Relaxed surfaces of SrGa2Si2O8 (P21/c)

Miller indices refer to the conventional cell with roughly a = 8.4 Å, b = 9.5 Å, c = 9.0 Å, beta = 90.7°. A slab's termination, or an adsorbate's site, needn't be the most stable one. Unless it was free, the lattice is the bulk crystal's, which may come from another functional.

A (102) slab (24 Ga, 96 O, 24 Si and 12 Sr atoms), relaxed in r2SCAN:
156
Lattice="9.5119 0 0 0 19.1735 0 0 0 26.4936" pbc="T T F"
O 1.08 6.628 7.6
O 3.676 16.215 7.6
O 8.816 9.273 7.941
O 5.451 18.859 7.941
Ga 9.271 7.592 8.35
Ga 4.997 17.179 8.35
O 9.08 1.271 8.485
O 5.188 10.858 8.485
O 6.089 2.186 8.554
O 2.113 2.341 8.614
Ga 7.839 2.528 8.592
O 8.196 4.252 8.587
O 8.179 11.772 8.554
O 2.643 11.928 8.614
Ga 6.429 12.115 8.592
O 6.072 13.839 8.587
O 3.636 6.729 8.752
O 1.12 16.316 8.752
Si 2.072 6.547 8.907
O 7.69 6.837 8.916
Si 2.684 16.133 8.907
O 6.578 16.424 8.916
Si 5.638 0.72 9.158
Sr 3.91 3.725 9.181
Si 8.629 10.307 9.158
Sr 0.846 13.312 9.181
Si 0.935 1.654 9.37
Sr 5.413 8.174 9.447
Si 3.821 11.241 9.37
Sr 8.855 17.761 9.447
O 1.837 5.109 9.648
Si 7.631 5.371 9.624
O 2.918 14.695 9.648
Si 6.637 14.957 9.624
O 1.226 7.744 9.804
O 3.53 17.33 9.804
O 4.295 1.018 10.004
O 6.087 5.063 10.031
O 0.461 10.605 10.004
O 8.181 14.65 10.031
O 1.28 0.187 10.053
O 3.476 9.774 10.053
O 6.823 0.184 10.157
O 7.444 9.77 10.157
Ga 1.736 9.389 10.488
Ga 3.02 18.975 10.488
O 0.358 2.573 10.644
O 4.398 12.159 10.644
Ga 0.651 4.387 10.787
Ga 4.105 13.974 10.787
O 8.6 5.354 10.94
O 5.668 14.941 10.94
O 3.831 4.439 11.65
O 0.925 14.026 11.65
Ga 5.444 5.285 11.754
O 5.403 7.115 11.836
Ga 8.824 14.872 11.754
O 8.865 16.702 11.836
Ga 6.622 0.349 11.985
Ga 7.646 9.936 11.985
O 1.863 9.538 12.318
O 2.893 19.124 12.318
O 6.195 2.048 12.421
O 8.073 11.635 12.421
O 1.272 4.54 12.527
O 3.484 14.127 12.527
O 8.845 8.684 12.598
O 5.949 9.536 12.588
O 5.423 18.271 12.598
O 8.319 19.123 12.588
Si 2.836 4.327 12.948
Si 1.92 13.914 12.948
Sr 0.814 1.426 13.017
O 6.592 4.627 12.995
Sr 3.942 11.013 13.017
O 7.676 14.214 12.995
Si 5.512 8.07 13.156
Si 8.755 17.657 13.156
Si 0.756 8.937 13.337
Si 3.999 18.524 13.337
O 2.92 2.793 13.498
Si 6.676 3.093 13.545
Sr 8.698 5.994 13.476
O 1.836 12.38 13.498
Si 7.592 12.68 13.545
Sr 5.57 15.581 13.476
O 1.193 7.47 13.906
O 4.089 8.323 13.896
O 3.563 17.057 13.906
O 0.667 17.909 13.896
O 8.24 2.88 13.966
O 6.028 12.467 13.966
O 3.317 5.372 14.073
O 1.439 14.959 14.073
O 6.619 7.469 14.176
O 7.649 17.056 14.176
Ga 2.89 7.071 14.509
Ga 1.866 16.658 14.509
O 4.109 0.305 14.658
Ga 4.068 2.135 14.739
O 0.647 9.891 14.658
Ga 0.688 11.722 14.739
O 5.681 2.981 14.844
O 8.587 12.568 14.844
O 0.912 2.066 15.553
O 3.844 11.653 15.553
Ga 8.861 3.033 15.707
Ga 5.406 12.62 15.707
O 9.154 4.848 15.849
O 5.114 14.434 15.849
Ga 6.492 7.618 16.005
Ga 7.776 17.205 16.005
O 2.689 7.236 16.336
O 2.067 16.823 16.336
O 8.232 7.233 16.441
O 6.035 16.819 16.441
O 3.425 2.357 16.463
O 5.217 6.402 16.489
O 1.331 11.944 16.463
O 9.051 15.989 16.489
O 5.982 9.263 16.689
O 8.286 18.85 16.689
O 7.674 2.311 16.845
O 6.593 11.898 16.845
Si 1.881 2.049 16.869
Si 2.875 11.636 16.869
Sr 0.657 8.833 17.047
Sr 4.099 18.419 17.047
Si 8.577 5.766 17.123
Si 5.691 15.353 17.123
Sr 5.602 3.695 17.313
Si 3.874 6.7 17.335
Sr 8.666 13.282 17.313
Si 0.882 16.286 17.335
O 1.822 0.583 17.578
Si 7.44 0.874 17.586
O 2.934 10.17 17.578
Si 6.828 10.46 17.586
O 5.876 0.691 17.742
O 8.392 10.278 17.742
O 1.316 3.168 17.906
Ga 1.673 4.892 17.902
O 7.399 5.079 17.879
O 3.423 5.234 17.94
O 3.44 12.755 17.906
Ga 3.083 14.478 17.902
O 6.869 14.666 17.879
O 1.333 14.821 17.94
O 0.432 6.149 18.008
O 4.324 15.736 18.008
Ga 4.515 9.414 18.144
Ga 0.241 19.001 18.144
O 4.06 7.734 18.553
O 0.695 17.321 18.553
O 8.432 0.792 18.894
O 5.836 10.379 18.894

A (010) slab (16 Ga, 64 O, 16 Si and 8 Sr atoms), relaxed in r2SCAN:
104
Lattice="8.4059 0 0 -0.1131 9.0095 0 0 0 36.5869" pbc="T T F"
O 2.326 5.394 8.361
O -0.005 3.445 9.329
O 4.589 4.07 9.275
Si 3.499 5.258 9.48
Ga 0.978 4.939 9.583
O 0.341 0.751 10.13
O 4.296 6.583 10.08
O 6.432 1.85 10.302
Si 8.075 2.184 10.303
O -0.039 6.268 10.44
Sr 6.451 8.223 10.423
Ga 5.241 3.144 10.648
O 2.495 4.943 10.783
O 0.121 2.683 11.82
Ga 3.494 6.523 11.805
Sr 1.997 0.954 12.033
O 4.002 2.746 12.002
Si 0.432 6.673 11.952
O 1.882 7.404 12.102
O 6.026 4.154 12.273
O 7.746 7.799 12.423
O 4.604 7.94 12.432
Ga 7.775 3.913 12.902
O 0.399 5.412 12.978
Si 4.569 3.872 13.067
O 3.734 5.24 13.141
O 3.559 0.661 14.033
Si 4.527 8.448 13.978
O 0.512 0.919 14.109
Ga 7.657 8.495 14.122
O 5.964 8.948 14.534
O 4.742 3.333 14.585
O 7.822 3.345 14.652
Sr 2.014 5.567 15.047
O 3.952 7.296 14.997
Si 0.463 2.181 15.127
Ga 3.575 2.03 15.213
O 1.942 2.885 15.157
O -0.008 7.264 15.262
O 8.306 1.734 16.582
O 6.321 6.122 16.624
Ga 4.686 6.967 16.626
Sr 6.278 3.488 16.742
Si 7.806 6.795 16.695
O 4.286 1.757 16.866
O 0.409 5.591 17.135
O 3.597 5.584 17.199
O 2.302 0.046 17.296
Ga 0.603 0.472 17.724
O 7.761 8.035 17.74
Si 3.732 0.556 17.841
O 4.717 8.361 17.796
Si 3.676 5.061 18.745
O 7.818 3.531 18.847
O 4.774 3.857 18.791
Ga 0.546 4.976 18.863
O 2.246 4.551 19.291
O 3.653 1.079 19.388
O 0.465 1.086 19.452
O 4.23 6.261 19.72
Sr 6.221 7.992 19.845
Si 7.862 2.291 19.891
O 6.378 1.617 19.962
Ga 4.742 2.462 19.96
O 8.249 6.239 20.005
O 0.049 2.759 21.325
Ga 3.519 6.535 21.374
O 1.885 7.39 21.43
Sr 2.071 1.063 21.54
Si 0.407 6.686 21.46
O 4.009 2.791 21.59
O 7.765 7.85 21.935
O 4.685 7.838 22.002
O 6.02 4.444 22.053
Ga 7.713 3.99 22.465
O 0.455 5.424 22.478
Si 4.583 3.943 22.608
O 3.502 5.166 22.554
O 3.79 0.736 23.446
Si 4.513 8.376 23.52
O 0.455 0.908 23.609
Ga 7.718 8.418 23.685
O 7.802 3.295 24.164
O 4.661 3.435 24.155
O 5.969 8.659 24.314
O 1.938 2.899 24.485
Si 0.489 2.168 24.635
Sr 1.941 5.459 24.554
O 3.945 7.251 24.585
Ga 3.551 2.018 24.781
O 0.064 7.188 24.767
O 2.551 0.438 25.804
Ga 5.184 7.649 25.939
O 0.018 1.763 26.147
Sr 6.507 3.718 26.164
O 6.376 6.355 26.285
Si 8.018 6.688 26.284
O 4.353 2.078 26.507
O 0.284 5.256 26.457
Ga 1.035 0.435 27.004
Si 3.555 0.754 27.107
O -0.061 7.949 27.257
O 4.532 8.574 27.312
O 2.383 0.889 28.225

A (011) slab (16 Ga, 64 O, 16 Si and 8 Sr atoms), relaxed in r2SCAN:
104
Lattice="8.4059 0 0 -0.1131 13.1014 0 0 0 28.5511" pbc="T T F"
O 0.83 8.216 7.727
O 3.205 4.456 7.926
Sr 2.242 1.972 8.396
O 6.658 8.341 8.574
Si 8.22 8.854 8.75
O 5.896 4.651 8.866
O 8.09 10.48 8.911
Sr 2.205 6.819 8.96
Si 4.292 4.282 9.079
O 4.631 10.719 9.065
O 8.283 2.684 9.223
O 3.661 0.057 9.417
O 0.68 0.265 9.464
O 4.227 2.709 9.482
Ga 7.465 4.268 9.527
Ga 5.396 9.169 9.474
O 6.47 0.677 9.662
Si 7.917 1.248 10
Ga 0.573 11.566 10.012
Si 3.709 11.638 10.015
Ga 4.85 1.192 10.23
O 4.076 8.053 10.242
O 0.334 8.265 10.242
O 3.742 5.208 10.297
O 0.267 5.327 10.337
O 2.267 11.01 10.346
O 6.035 8.889 11.546
O 4.461 11.785 11.49
O 7.945 1.504 11.6
O 8.217 11.614 11.732
Si 4.565 8.152 11.799
Ga 7.807 8.356 11.765
O 4.785 1.504 12.033
Si 0.376 5.505 11.979
O 2.322 2.584 12.091
Ga 3.606 5.31 12.064
O 1.891 5.895 12.441
O 4.655 6.744 12.622
O 7.809 6.672 12.565
Ga 0.613 2.496 12.68
O 8.202 4.153 12.665
O 3.557 9.078 12.668
Ga 3.571 10.904 12.821
Si 3.745 2.438 12.861
O 4.387 3.951 12.996
O 0.401 9.313 12.987
Sr 6.316 12.97 12.975
Si 0.452 10.939 13.056
O 1.945 11.447 13.481
Sr 6.283 5.27 14.231
O 4.724 11.334 14.219
O 0.401 1.632 14.276
O 3.569 1.767 14.332
Sr 2.009 7.831 14.321
O 7.892 11.469 14.275
O 6.347 1.655 15.07
Si 7.841 2.163 15.496
Sr 1.977 0.132 15.577
O 7.892 3.788 15.565
O 3.906 9.15 15.555
Ga 4.722 2.197 15.73
Si 4.548 10.664 15.691
O 4.736 4.024 15.883
O 3.638 6.358 15.929
O 0.09 8.948 15.886
Ga 7.679 10.605 15.872
O 0.483 6.429 15.986
O 6.401 7.206 16.11
Ga 4.687 7.792 16.487
O 5.971 10.517 16.461
O 3.508 11.598 16.519
Si 7.917 7.596 16.572
O 0.076 1.487 16.819
Ga 0.486 4.745 16.786
Si 3.728 4.949 16.752
O 2.258 4.213 17.005
O 0.348 11.597 16.952
O 3.832 1.317 17.061
O 6.025 2.092 18.205
O 8.026 7.774 18.214
O 7.959 4.837 18.309
O 4.217 5.049 18.309
O 4.551 7.894 18.254
Ga 3.442 11.909 18.321
Si 4.584 1.464 18.536
Ga 7.72 1.535 18.539
Si 0.376 11.853 18.551
O 1.823 12.424 18.889
Ga 0.828 8.833 19.024
Ga 2.897 3.933 19.077
O 4.065 10.393 19.069
O 7.612 12.836 19.087
O 4.632 13.045 19.134
O 0.01 10.417 19.328
O 3.662 2.382 19.486
Si 4.001 8.819 19.472
O 0.203 2.621 19.64
Sr 6.088 6.282 19.591
O 2.397 8.45 19.685
Si 0.072 4.248 19.801
O 1.635 4.761 19.977
Sr 6.051 11.13 20.155
O 5.088 8.645 20.625
O 7.463 4.885 20.825

A (21-1) slab (24 Ga, 96 O, 24 Si and 12 Sr atoms), relaxed in r2SCAN with the first 60 atoms held:
156
Lattice="13.1019 0 0 0.7818 15.4856 0 0 0 26.931" pbc="T T F"
O 9.03 0.683 11.33
O 8.981 13.608 11.312
O 11.295 11.637 11.396
Ga 9.492 11.841 11.484
Ga 5.101 14.632 11.896
O 3.297 14.837 11.985
O 2.001 5.256 12.13
O 4.781 10.305 12.051
O 5.611 12.866 12.069
O 7.034 7.143 12.163
Si 9.75 14.782 12.151
O 4.47 2.266 12.353
Ga 12.684 15.453 12.427
O 4.511 6.869 12.464
Ga 8.719 7.818 12.46
O 11.272 14.304 12.539
Si 11.299 6.187 12.733
O 1.812 8.055 12.71
O 1.332 10.654 12.659
Sr 0.429 3.29 12.751
O 9.685 6.304 12.849
O 12.013 7.626 12.953
O 0.943 14.363 13.036
Ga 2.819 6.574 13.12
O 8.906 11.468 13.185
O 6.081 15.386 13.238
Si 5.876 7.084 13.313
O 11.78 1.51 13.38
Sr 8.175 4.241 13.366
Si 2.424 14.979 13.354
Si 5.191 1.502 13.577
Si 1.738 9.397 13.618
Sr 12.542 12.241 13.565
O 8.936 14.971 13.551
O 1.534 1.095 13.693
O 11.811 5.014 13.747
Ga 4.795 9.908 13.811
O 6.672 2.119 13.895
O 8.703 8.856 13.978
O 11.032 10.178 14.082
O 5.802 8.427 14.221
Si 9.418 10.295 14.198
Sr 7.186 13.192 14.18
O 6.283 5.828 14.272
O 9.445 2.177 14.392
Ga 8.033 1.028 14.504
Ga 11.997 8.664 14.471
O 3.104 9.613 14.467
O 3.145 14.215 14.578
Si 10.966 1.7 14.78
O 0.581 9.338 14.768
O 5.614 11.226 14.801
O 4.317 1.645 14.946
O 2.003 3.616 14.862
O 2.834 6.177 14.88
Ga 2.514 1.849 15.035
Ga 11.225 4.641 15.447
O 9.421 4.845 15.535
O 10.904 0.313 15.601
O 11.735 2.874 15.619
O 1.886 8.114 7.945
O 3.862 10.233 7.948
O 6.166 15.149 7.929
O 9.383 9.278 8.326
Ga 10.879 10.128 8.539
Si 2.979 9.001 8.624
O 11.398 11.863 8.725
O 0.536 1.577 8.797
O 2.867 0.133 9.046
Si 4.529 0.369 9.036
O 10.871 1.46 8.983
O 7.924 2.427 8.998
Ga 5.322 9.827 9.015
O 7.649 5.231 9.18
O 4.353 2.033 9.333
O 4.319 8.26 9.329
O 6.967 9.045 9.266
Sr 7.203 13.377 9.297
Ga 2.265 1.848 9.425
O 1.593 5.405 9.535
Si 12.313 1.584 9.711
Si 8.446 9.5 9.694
O 12.235 9.749 9.731
Ga 9.297 1.64 9.837
Si 7.774 3.828 9.834
O 5.645 11.488 9.839
Sr 0.693 7.536 9.989
O 2.164 9.54 9.992
Sr 1.974 14.127 9.991
Sr 5.759 6.537 10.053
O 8.595 11.117 10.052
Si 12.229 11.386 10.079
O 13.667 12.068 10.331
O 5.919 15.174 10.406
O 4.072 4.662 10.454
O 12.208 2.966 10.619
Ga 10.974 4.238 10.589
Si 2.431 4.675 10.633
O 9.314 3.609 10.722
O 12.532 0.331 10.75
O 2.051 3.033 10.769
Ga 4.938 3.087 10.814
O 9.117 8.706 10.929
O 3.322 12.215 10.89
Ga 1.983 10.968 10.985
O 6.705 3.611 11.066
O 11.693 5.727 11.195
Si 4.841 11.692 11.246
Si 2.773 4.789 15.685
O 9.023 10.755 15.737
Ga 5.631 5.514 15.946
O 0.909 12.871 15.865
O 4.293 4.267 16.041
O 11.599 7.776 16.002
Ga 2.677 13.395 16.117
O 7.402 0.665 16.181
O 11.403 12.873 16.209
O 5.563 13.448 16.162
Si 5.184 11.807 16.298
Ga 9.743 12.244 16.342
O 8.509 13.516 16.312
O 1.696 1.308 16.525
O 3.542 11.82 16.477
O 7.049 4.414 16.6
Sr 5.641 2.355 16.94
Si 8.488 5.096 16.852
O 12.122 5.365 16.879
O 5.451 6.942 16.939
Sr 6.922 8.945 16.942
Sr 1.856 9.944 16.878
O 1.97 4.993 17.092
Si 12.942 12.654 17.097
Ga 11.42 14.842 17.094
O 8.482 6.733 17.2
Si 12.271 6.982 17.237
Si 8.403 14.898 17.22
O 6.021 11.077 17.396
Ga 5.349 14.634 17.506
Sr 0.412 3.105 17.634
O 3.296 8.222 17.602
O 3.262 14.449 17.598
O 0.648 7.437 17.665
O 13.068 11.251 17.751
Si 2.304 0.627 17.895
O 3.966 0.863 17.885
Ga 2.293 6.655 17.916
O 12.793 14.055 17.933
O 9.846 15.021 17.948
O 7.079 14.905 18.134
O 9.318 4.618 18.206
Si 4.636 7.481 18.307
Ga 9.837 6.354 18.392
O 11.334 7.203 18.605
O 1.449 1.333 19.002
O 3.753 6.249 18.983
O 5.729 8.368 18.986

A (20-1) slab (24 Ga, 96 O, 24 Si and 12 Sr atoms), relaxed in r2SCAN with the first 58 atoms held:
156
Lattice="9.5119 0 0 0 19.7886 0 0 0 27.0309" pbc="T T F"
O 1.371 13.245 11.439
O 6.594 9.254 11.527
O 8.29 6.946 11.584
O 1.222 9.368 11.62
O 2.918 7.06 11.677
O 8.141 3.069 11.765
Ga 6.565 7.467 11.957
Sr 5.579 14.007 12.041
Ga 0.711 0.722 12.11
Si 5.533 10.35 12.079
O 4.051 4.727 12.188
O 3.819 19.691 12.224
Si 2.846 18.37 12.25
O 4.101 9.669 12.418
O 6.625 18.388 12.446
O 1.296 18.81 12.531
O 6.052 1.583 12.586
O 1.869 2.005 12.672
O 8.857 10.724 12.7
O 8.575 0.702 12.893
Si 7.602 2.022 12.867
O 8.807 15.665 12.929
Si 0.777 10.042 13.039
Ga 5.467 19.671 13.007
Sr 0.823 6.386 13.077
Ga 1.809 12.925 13.16
O 7.674 13.332 13.441
O 3.385 17.323 13.352
O 5.978 11.024 13.498
O 3.534 13.447 13.533
O 1.838 11.139 13.59
O 6.127 7.148 13.678
Ga 7.702 11.546 13.871
Ga 4.045 4.8 14.024
Si 8.735 14.429 13.992
Sr 8.689 18.085 13.954
O 0.937 3.981 14.138
O 0.704 8.806 14.102
Si 1.91 2.66 14.164
O 0.655 13.747 14.331
O 7.643 2.678 14.359
O 3.46 3.1 14.445
O 8.215 5.661 14.499
O 2.887 6.083 14.585
O 5.411 14.802 14.613
O 5.693 4.78 14.807
Si 6.666 6.101 14.781
O 5.46 19.744 14.843
Ga 8.801 3.961 14.921
Sr 3.933 10.464 14.99
Si 3.979 14.121 14.952
Ga 2.947 17.004 15.074
O 1.371 1.613 15.266
O 8.29 15.103 15.411
O 6.594 17.411 15.354
O 1.222 17.525 15.447
O 2.918 15.217 15.504
O 8.141 11.226 15.592
O 5.34 0.178 7.607
O 8.762 13.822 8.002
O 1.905 0.605 8.071
O 3.981 11.309 8.158
Ga 3.61 19.507 8.237
O 3.285 17.692 8.331
O 1.243 10.826 8.372
Sr 6.068 7.609 8.485
Ga 0.508 12.592 8.595
O 6.519 9.803 8.687
Si 2.759 10.523 8.696
O 6.237 12.983 8.721
O 9.356 2.549 8.815
O 8.352 7.34 9.046
O 2.031 13.454 8.961
Si 5.815 0.632 9.105
Si 1.147 1.619 9.117
Ga 5.645 11.312 9.062
Si 7.717 13.37 9.181
O 6.435 2.101 9.405
Sr 0.873 18.003 9.358
O 3.114 9.202 9.505
O 2.235 2.783 9.629
Ga 1.822 4.507 9.73
O 7.636 4.894 9.696
O 3.43 5.322 9.709
O 8.592 12.055 9.714
O 4.312 0.571 9.776
Ga 3.927 16.73 9.813
Ga 7.907 3.079 9.898
O 6.768 19.305 9.874
Si 8.554 6.16 10.114
Sr 8.619 9.686 10.087
O 0.897 15.559 10.238
O 0.739 0.584 10.307
Si 1.992 14.321 10.329
O 0.591 5.588 10.378
O 7.553 14.421 10.445
O 3.482 15.004 10.488
O 5.632 16.902 10.452
O 5.367 6.73 10.748
O 8.27 17.34 10.679
O 2.751 17.707 10.815
Si 6.77 17.984 10.834
O 5.371 11.525 10.96
Si 3.976 5.966 11.106
Ga 8.788 15.595 11.074
Sr 4.029 2.292 11.344
Ga 2.927 8.839 11.307
Sr 5.483 2.391 15.687
Ga 6.584 15.632 15.723
Si 5.536 18.505 15.925
Ga 0.724 8.876 15.957
O 4.14 12.946 16.07
Si 2.742 6.487 16.197
O 6.761 6.764 16.216
O 4.145 17.741 16.283
O 1.242 7.131 16.352
O 6.03 9.467 16.543
O 3.88 7.569 16.579
O 1.959 10.05 16.586
O 8.773 4.099 16.724
Si 7.52 10.15 16.702
O 8.921 18.883 16.653
O 8.615 8.912 16.792
Sr 0.893 14.785 16.944
Si 0.958 18.311 16.917
Ga 1.605 1.604 17.133
O 2.744 5.166 17.157
Ga 5.585 7.741 17.218
Ga 7.689 0.176 17.301
O 5.2 4.111 17.255
O 0.919 12.416 17.317
O 6.082 19.149 17.322
O 1.875 19.577 17.335
O 7.277 1.9 17.402
O 6.398 15.269 17.526
O 3.077 2.581 17.626
Sr 8.639 6.468 17.673
Si 8.365 3.063 17.914
Si 3.696 4.05 17.926
Si 1.795 11.101 17.85
Ga 3.867 13.159 17.969
O 1.16 17.131 17.985
O 7.481 11.017 18.069
O 0.156 2.134 18.216
O 3.275 11.488 18.31
Si 6.753 13.948 18.335
O 2.993 14.668 18.344
Ga 9.004 11.879 18.436
Sr 3.444 16.862 18.546
O 6.227 6.779 18.7
O 8.269 13.645 18.659
Ga 5.902 4.964 18.794
O 5.53 13.162 18.873
O 7.607 4.078 18.96
O 0.75 10.649 19.029
O 4.172 4.505 19.424

A (100) slab (32 Ga, 128 O, 32 Si and 16 Sr atoms), relaxed in r2SCAN with the first 104 atoms held:
208
Lattice="9.5119 0 0 0 18.0204 0 0 0 32.2105" pbc="T T F"
Sr 8.689 0.977 11.93
Sr 5.579 5.482 11.93
Sr 8.689 9.987 11.93
Sr 5.579 14.492 11.93
O 5.46 2.856 12.03
O 8.807 7.361 12.03
O 5.46 11.866 12.03
O 8.807 16.371 12.03
Ga 2.947 0.473 13.403
Ga 1.809 4.978 13.403
Ga 2.947 9.483 13.403
Ga 1.809 13.989 13.403
O 6.594 0.961 13.484
O 1.222 1.104 13.519
Si 5.533 2.188 13.518
O 7.674 5.466 13.484
O 3.534 5.609 13.519
Si 8.735 6.693 13.518
O 6.594 9.971 13.484
O 1.222 10.114 13.519
Si 5.533 11.198 13.518
O 7.674 14.476 13.484
O 3.534 14.619 13.519
Si 8.735 15.703 13.518
O 8.857 2.79 13.921
O 5.411 7.295 13.921
O 8.857 11.8 13.921
O 5.411 16.305 13.921
O 4.101 1.715 14.114
O 0.655 6.22 14.114
O 4.101 10.725 14.114
O 0.655 15.23 14.114
Si 0.777 2.317 14.518
O 5.978 3.401 14.516
Si 3.979 6.822 14.518
O 8.29 7.906 14.516
Si 0.777 11.327 14.518
O 5.978 12.411 14.516
Si 3.979 15.833 14.518
O 8.29 16.916 14.516
O 1.838 3.544 14.551
Ga 7.702 4.032 14.632
O 2.918 8.049 14.551
Ga 6.565 8.537 14.632
O 1.838 12.554 14.551
Ga 7.702 13.042 14.632
O 2.918 17.059 14.551
Ga 6.565 17.547 14.632
O 0.704 1.649 16.005
O 4.051 6.154 16.005
O 0.704 10.66 16.005
O 4.051 15.165 16.005
Sr 3.933 3.528 16.105
Sr 0.823 8.033 16.105
Sr 3.933 12.538 16.105
Sr 0.823 17.044 16.105
O 8.141 4.473 16.326
O 6.127 8.979 16.326
O 8.141 13.484 16.326
O 6.127 17.989 16.326
Ga 0.711 2.495 17.636
O 1.869 3.895 17.599
Ga 4.045 7 17.636
O 2.887 8.4 17.599
Ga 0.711 11.505 17.636
O 1.869 12.905 17.599
Ga 4.045 16.01 17.636
O 2.887 17.41 17.599
O 6.052 3.476 17.701
O 8.215 7.981 17.701
O 6.052 12.486 17.701
O 8.215 16.991 17.701
Si 7.602 3.994 17.769
Si 6.666 8.499 17.769
Si 7.602 13.004 17.769
Si 6.666 17.509 17.769
O 3.819 1.801 18.087
O 0.937 6.306 18.087
O 3.819 10.811 18.087
O 0.937 15.316 18.087
O 8.575 2.809 18.353
O 5.693 7.315 18.353
O 8.575 11.82 18.353
O 5.693 16.325 18.353
Si 2.846 0.617 18.672
O 1.296 1.134 18.74
Si 1.91 5.122 18.672
O 3.46 5.64 18.74
Si 2.846 9.627 18.672
O 1.296 10.145 18.74
Si 1.91 14.132 18.672
O 3.46 14.65 18.74
O 6.625 0.716 18.841
Ga 5.467 2.116 18.805
O 7.643 5.221 18.841
Ga 8.801 6.621 18.805
O 6.625 9.726 18.841
Ga 5.467 11.126 18.805
O 7.643 14.231 18.841
Ga 8.801 15.631 18.805
O 3.385 0.137 20.114
O 1.371 4.642 20.114
O 3.385 9.147 20.114
O 1.371 13.652 20.114
Sr 3.992 3.772 8.17
O 5.495 8.049 8.249
Sr 3.992 12.783 8.17
O 5.495 17.059 8.249
O 8.586 3.522 8.285
O 8.586 12.533 8.285
O 1.811 3.946 9.086
O 1.811 12.956 9.086
O 2.762 8.503 9.173
O 2.762 17.513 9.173
O 6.047 3.44 9.34
O 8.047 7.944 9.294
O 6.047 12.45 9.34
O 8.047 16.955 9.294
Ga 0.388 2.828 9.427
Ga 4.155 7.41 9.397
Ga 0.388 11.838 9.427
Ga 4.155 16.421 9.397
Si 6.503 8.3 9.518
Si 6.503 17.31 9.518
O 3.736 1.911 9.65
Si 7.626 3.854 9.564
O 3.736 10.921 9.65
Si 7.626 12.864 9.564
O 3.555 5.657 9.749
O 3.555 14.667 9.749
O 0.969 6.357 9.803
O 0.969 15.367 9.803
O 1.137 1.324 10.128
Si 1.99 5.197 10.149
O 7.517 5.355 10.149
O 1.137 10.334 10.128
Si 1.99 14.208 10.149
O 7.517 14.365 10.149
Si 2.661 0.747 10.169
O 6.633 0.787 10.162
Si 2.661 9.757 10.169
O 6.633 9.797 10.162
Ga 8.797 6.666 10.305
Ga 8.797 15.676 10.305
Ga 5.399 2.031 10.418
Ga 5.399 11.041 10.418
O 5.584 7.471 10.64
O 5.584 16.482 10.64
O 8.483 3.009 10.693
O 8.483 12.02 10.693
O 3.196 0.288 11.627
O 1.8 4.588 11.626
O 3.196 9.298 11.627
O 1.8 13.598 11.626
Sr 8.717 1.077 20.278
Sr 8.717 10.087 20.278
O 5.594 2.968 20.437
Sr 5.432 5.555 20.386
O 8.717 7.484 20.441
O 5.594 11.978 20.437
Sr 5.432 14.565 20.386
O 8.717 16.494 20.441
Ga 2.866 0.715 21.734
O 1.148 1.293 21.745
Ga 2.866 9.725 21.734
O 1.148 10.303 21.745
Ga 1.802 4.998 21.884
O 7.767 5.531 21.892
Si 8.78 6.819 21.928
Ga 1.802 14.008 21.884
O 7.767 14.541 21.892
Si 8.78 15.83 21.928
O 6.258 0.997 22.016
Si 5.348 2.377 21.96
O 3.467 5.767 21.952
O 6.258 10.007 22.016
Si 5.348 11.387 21.96
O 3.467 14.777 21.952
O 3.83 2.132 22.313
O 3.83 11.143 22.313
O 8.624 2.466 22.511
O 0.716 6.439 22.474
O 8.624 11.476 22.511
O 0.716 15.449 22.474
Ga 7.666 3.919 22.617
Ga 7.666 12.929 22.617
O 3.078 8.335 22.844
Ga 6.465 8.448 22.791
O 3.078 17.345 22.844
Ga 6.465 17.458 22.791
O 5.958 3.55 22.909
O 5.399 7.065 22.893
O 5.958 12.56 22.909
O 5.399 16.076 22.893
Si 0.697 2.22 23.049
O 1.315 3.711 23.032
O 8.192 7.967 22.95
Si 0.697 11.23 23.049
O 1.315 12.721 23.032
O 8.192 16.977 22.95
Si 3.753 6.871 23.16
Si 3.753 15.881 23.16
O 0.803 1.356 24.361
O 0.803 10.366 24.361
Sr 1.262 8.05 24.45
Sr 1.262 17.06 24.45
O 3.168 6.528 24.574
O 3.168 15.538 24.574
